Relaxed structures from a DFT study of Mg on Si's site next to interstitial O in SiC (P63mc); 4H polytype

They can include metastable forms, forms that only their symmetry keeps from distorting, and reference structures, such as a clean host or a free molecule. Many lattices were held, and may come from another functional. Learned potentials proposed many of the starting structures, and made any amorphous part.

A supercell with the defect (48 C, 1 Mg, 1 O and 47 Si atoms, charge -2), relaxed in r2SCAN:
97
Lattice="9.2337 5.3311 0 -9.2337 5.3311 0 0 5.3311 10.0772" pbc="T T T"
Si 3.086 5.334 0.005
Si 1.847 7.911 0.132
C -1.525 2.662 1.886
C 1.543 2.663 1.886
C -6.153 5.325 1.888
C -3.079 5.326 1.892
C 0.006 5.329 1.884
C 3.093 5.32 1.901
C 6.165 5.319 1.877
C -4.617 7.987 1.887
C -1.529 7.994 1.869
C 4.644 7.984 1.898
C 1.624 7.955 1.974
C 0.006 10.658 2.071
Si 0.011 1.752 2.535
Si -4.617 4.436 2.518
Si -1.535 4.436 2.509
Si 1.546 4.432 2.516
Si 4.635 4.429 2.514
Si -6.159 7.1 2.517
Si -3.069 7.103 2.513
Si 0.019 7.108 2.5
Si 6.177 7.091 2.507
Si -1.513 9.784 2.52
Si 1.536 9.781 2.539
Si 3.131 7.078 2.578
C -1.539 4.449 4.399
C 1.542 4.45 4.409
C -6.158 7.107 4.417
C -3.077 7.105 4.407
C 0 7.125 4.391
C 6.146 7.094 4.393
C -4.615 9.762 4.41
C -1.557 9.768 4.428
C 1.56 9.77 4.439
C 4.614 9.767 4.415
C 0.002 12.467 4.438
C 3.096 7.091 4.451
Si -3.08 5.328 5.032
Si 0.001 5.355 5.025
Si -4.615 7.991 5.04
Si -1.541 8.006 5.036
Si 1.543 8.003 5.041
Si 4.62 7.992 5.049
Si 7.67 7.994 5.006
Si -3.082 10.656 5.043
Si -0.001 10.671 5.026
Si 3.085 5.316 5.053
Si -7.695 8.01 5.051
Si 3.077 10.663 5.053
C -0.003 5.366 6.889
C -4.614 7.995 6.925
C -1.541 8.013 6.907
C 1.526 8.011 6.91
C 4.59 8.001 6.929
C -6.151 10.649 6.925
C -3.095 10.666 6.926
C -0.007 10.681 6.932
C 3.067 10.682 6.939
C 6.142 10.66 6.907
C -1.62 13.313 6.852
C 1.529 13.357 6.937
Si -0.103 14.226 7.439
Si -1.564 6.241 7.567
Si 1.553 6.237 7.569
Si -6.149 8.886 7.578
Si -3.076 8.892 7.562
Si -0.006 8.896 7.553
Si 3.054 8.899 7.563
Si 6.126 8.891 7.55
Si -4.63 11.556 7.569
Si -1.558 11.562 7.557
Si 1.522 11.588 7.57
Si 4.615 11.555 7.567
C -0.413 14.137 9.17
C 1.711 6.333 9.372
C -1.733 6.357 9.37
C 0.009 8.902 9.446
C 6.059 8.879 9.439
C -5.998 8.879 9.467
C -3.058 8.921 9.454
C 3.062 8.929 9.457
C -1.583 11.503 9.454
C -4.6 11.563 9.459
C 1.539 11.574 9.473
C 4.594 11.552 9.46
O 0.797 14.395 9.855
Si 6.158 10.673 10.045
Si -1.674 13.284 10.048
Mg -0.042 5.42 10.052
Si -4.524 7.988 10.075
Si -1.543 8.01 10.052
Si 1.552 7.995 10.052
Si 4.568 8.002 10.065
Si -6.148 10.684 10.056
Si -3.096 10.655 10.076
Si -0.015 10.676 10.071

A supercell with the defect (48 C, 1 Mg, 1 O and 47 Si atoms, charge -2), relaxed in HSE06:
97
Lattice="9.2337 5.3311 0 -9.2337 5.3311 0 0 5.3311 10.0772" pbc="T T T"
Si 3.086 5.334 0.005
Si 1.848 7.911 0.133
C -1.525 2.662 1.886
C 1.543 2.663 1.886
C -6.153 5.325 1.888
C -3.079 5.326 1.893
C 0.006 5.329 1.884
C 3.093 5.32 1.901
C 6.164 5.319 1.877
C -4.617 7.987 1.888
C -1.529 7.994 1.868
C 4.644 7.984 1.899
C 1.624 7.955 1.976
C 0.006 10.658 2.076
Si 0.011 1.753 2.537
Si -4.618 4.436 2.518
Si -1.535 4.436 2.509
Si 1.546 4.432 2.515
Si 4.634 4.429 2.514
Si -6.159 7.099 2.517
Si -3.069 7.104 2.512
Si 0.019 7.109 2.5
Si 6.177 7.091 2.507
Si -1.514 9.783 2.522
Si 1.536 9.78 2.54
Si 3.132 7.077 2.579
C -1.54 4.449 4.399
C 1.542 4.45 4.408
C -6.157 7.107 4.417
C -3.077 7.104 4.407
C 0 7.125 4.391
C 6.145 7.094 4.393
C -4.615 9.762 4.409
C -1.558 9.768 4.429
C 1.561 9.77 4.44
C 4.614 9.767 4.415
C 0.002 12.468 4.439
C 3.096 7.091 4.452
Si -3.08 5.328 5.031
Si 0.001 5.355 5.024
Si -4.614 7.991 5.039
Si -1.541 8.006 5.036
Si 1.543 8.002 5.04
Si 4.621 7.992 5.049
Si 7.67 7.994 5.005
Si -3.083 10.656 5.043
Si -0.001 10.671 5.024
Si 3.085 5.315 5.052
Si -7.694 8.01 5.05
Si 3.078 10.663 5.054
C -0.003 5.367 6.887
C -4.614 7.995 6.925
C -1.541 8.013 6.907
C 1.527 8.011 6.91
C 4.591 8.001 6.929
C -6.151 10.649 6.925
C -3.095 10.667 6.926
C -0.007 10.681 6.931
C 3.067 10.682 6.94
C 6.142 10.66 6.906
C -1.62 13.313 6.852
C 1.53 13.357 6.936
Si -0.103 14.226 7.439
Si -1.564 6.241 7.566
Si 1.553 6.237 7.567
Si -6.149 8.885 7.578
Si -3.075 8.892 7.562
Si -0.006 8.896 7.553
Si 3.054 8.899 7.563
Si 6.127 8.892 7.551
Si -4.63 11.556 7.57
Si -1.558 11.562 7.557
Si 1.522 11.588 7.569
Si 4.616 11.555 7.568
C -0.406 14.134 9.17
C 1.713 6.334 9.37
C -1.737 6.359 9.368
C 0.009 8.902 9.446
C 6.059 8.88 9.439
C -5.998 8.879 9.467
C -3.058 8.923 9.454
C 3.062 8.93 9.457
C -1.583 11.502 9.454
C -4.6 11.563 9.46
C 1.539 11.574 9.473
C 4.593 11.552 9.461
O 0.793 14.389 9.856
Si 6.157 10.672 10.045
Si -1.674 13.284 10.045
Mg -0.044 5.423 10.055
Si -4.523 7.987 10.075
Si -1.544 8.012 10.052
Si 1.552 7.996 10.051
Si 4.567 8.002 10.065
Si -6.148 10.684 10.055
Si -3.097 10.656 10.076
Si -0.015 10.676 10.07

A supercell with the defect (48 C, 1 Mg, 1 O and 47 Si atoms, charge -2), relaxed in PBEsol:
97
Lattice="9.2337 5.3311 0 -9.2337 5.3311 0 0 5.3311 10.0772" pbc="T T T"
Si -4.514 2.654 0.001
Si -3.097 5.325 0.001
Si 3.086 5.337 0.005
Si 1.858 7.907 0.129
C -1.524 2.661 1.886
C 1.543 2.663 1.887
C -6.153 5.325 1.889
C -3.08 5.325 1.894
C 0.006 5.329 1.884
C 3.092 5.321 1.902
C 6.164 5.317 1.876
C -4.618 7.987 1.889
C -1.532 7.992 1.875
C 4.643 7.983 1.899
C 1.616 7.959 1.97
C 0.006 10.655 2.07
Si 0.011 1.754 2.535
Si -4.618 4.435 2.518
Si -1.535 4.437 2.509
Si 1.546 4.432 2.517
Si 4.634 4.429 2.515
Si -6.159 7.099 2.519
Si -3.072 7.102 2.516
Si 0.015 7.107 2.501
Si 6.176 7.089 2.506
Si -1.517 9.78 2.522
Si 1.538 9.779 2.538
Si 3.131 7.078 2.577
C -1.539 4.448 4.399
C 1.541 4.45 4.408
C -6.159 7.107 4.418
C -3.079 7.103 4.409
C -0.002 7.125 4.391
C 6.142 7.092 4.391
C -4.616 9.762 4.41
C -1.559 9.768 4.428
C 1.56 9.769 4.438
C 4.613 9.766 4.415
C 0.001 12.467 4.437
C 3.093 7.091 4.451
Si -3.081 5.327 5.032
Si 0.001 5.354 5.024
Si -4.616 7.991 5.042
Si -1.542 8.005 5.037
Si 1.542 8.002 5.041
Si 7.667 7.992 5
Si -3.084 10.655 5.045
Si -0.002 10.67 5.023
Si 3.084 5.314 5.053
Si -7.695 8.01 5.053
Si 4.619 7.992 5.05
Si 3.078 10.663 5.055
C -1.626 13.308 6.847
C -0.002 5.366 6.89
C -4.615 7.995 6.927
C -1.542 8.012 6.907
C 1.525 8.01 6.91
C 4.589 8.001 6.931
C -6.153 10.649 6.926
C -3.096 10.666 6.928
C -0.008 10.68 6.93
C 3.066 10.682 6.941
C 6.143 10.659 6.907
C 1.526 13.358 6.94
Si -0.11 14.225 7.429
Si -1.563 6.239 7.564
Si 1.553 6.236 7.566
Si -6.15 8.886 7.582
Si -3.076 8.891 7.563
Si -0.007 8.896 7.553
Si 3.052 8.899 7.565
Si 6.127 8.891 7.552
Si -4.632 11.556 7.572
Si -1.558 11.562 7.558
Si 1.52 11.587 7.569
Si 4.617 11.555 7.569
C -0.41 14.14 9.173
C 1.716 6.337 9.372
C -1.735 6.36 9.37
C 0.012 8.903 9.447
C 6.063 8.877 9.44
C -5.986 8.882 9.469
C -3.053 8.923 9.454
C 3.064 8.933 9.457
C -1.58 11.502 9.455
C -4.6 11.565 9.461
C 1.536 11.574 9.471
C 4.597 11.551 9.462
O 0.823 14.41 9.791
Si 6.16 10.668 10.047
Mg -0.041 5.434 10.057
Si -1.538 8.016 10.054
Si 1.553 8.001 10.054
Si 4.566 8.002 10.066
Si -6.144 10.683 10.058
Si -0.015 10.677 10.071
Si -1.674 13.28 10.058

A supercell with the defect (48 C, 1 Mg, 1 O and 47 Si atoms, charge -2), relaxed in RPBE:
97
Lattice="9.2337 5.3311 0 -9.2337 5.3311 0 0 5.3311 10.0772" pbc="T T T"
Si -4.515 2.654 0
Si -3.097 5.325 0.001
Si 3.086 5.336 0.005
Si 1.858 7.904 0.131
C -1.524 2.661 1.886
C 1.543 2.663 1.887
C -6.153 5.324 1.888
C -3.08 5.325 1.894
C 0.006 5.329 1.884
C 3.092 5.32 1.902
C 6.165 5.317 1.876
C -4.618 7.986 1.888
C -1.531 7.992 1.873
C 4.644 7.983 1.899
C 1.618 7.956 1.974
C 0.006 10.656 2.072
Si 0.011 1.754 2.537
Si -4.618 4.435 2.518
Si -1.535 4.437 2.509
Si 1.546 4.432 2.517
Si 4.634 4.428 2.515
Si -6.159 7.099 2.519
Si -3.07 7.102 2.515
Si 0.016 7.107 2.502
Si 6.177 7.089 2.506
Si -1.516 9.78 2.522
Si 1.538 9.779 2.539
Si 3.132 7.077 2.578
C -1.539 4.449 4.399
C 1.541 4.45 4.408
C -6.159 7.106 4.418
C -3.079 7.103 4.408
C -0.001 7.125 4.39
C 6.143 7.092 4.391
C -4.615 9.762 4.409
C -1.559 9.768 4.428
C 1.561 9.77 4.439
C 4.613 9.766 4.415
C 0.002 12.468 4.437
C 3.094 7.091 4.452
Si -3.081 5.327 5.031
Si 0.001 5.354 5.024
Si -4.615 7.991 5.041
Si -1.542 8.005 5.036
Si 1.542 8.001 5.04
Si 4.62 7.992 5.05
Si 7.668 7.993 5.001
Si -3.084 10.655 5.045
Si -0.001 10.67 5.022
Si 3.085 5.314 5.053
Si -7.694 8.01 5.053
Si 3.078 10.663 5.055
C -1.625 13.309 6.848
C -0.001 5.367 6.89
C -4.614 7.994 6.926
C -1.541 8.012 6.907
C 1.525 8.011 6.91
C 4.589 8.001 6.93
C -6.152 10.649 6.926
C -3.096 10.666 6.928
C -0.007 10.681 6.93
C 3.067 10.682 6.941
C 6.143 10.659 6.907
C 1.527 13.358 6.939
Si -0.108 14.225 7.431
Si -1.564 6.239 7.564
Si 1.553 6.237 7.567
Si -6.149 8.885 7.58
Si -3.075 8.891 7.563
Si -0.007 8.896 7.553
Si 3.052 8.899 7.564
Si 6.127 8.891 7.552
Si -4.632 11.556 7.571
Si -1.558 11.563 7.558
Si 1.521 11.587 7.569
Si 4.617 11.555 7.569
C -0.417 14.143 9.171
C 1.714 6.337 9.372
C -1.737 6.361 9.369
C 0.011 8.903 9.446
C 6.06 8.878 9.44
C -5.987 8.881 9.467
C -3.054 8.924 9.453
C 3.063 8.932 9.457
C -1.58 11.503 9.455
C -4.6 11.565 9.46
C 1.536 11.573 9.471
C 4.596 11.551 9.461
O 0.817 14.408 9.813
Si 6.159 10.669 10.046
Mg -0.046 5.439 10.059
Si -1.54 8.016 10.053
Si 1.553 8 10.054
Si 4.565 8.001 10.066
Si -6.145 10.683 10.057
Si -0.015 10.676 10.07
Si -1.677 13.281 10.056
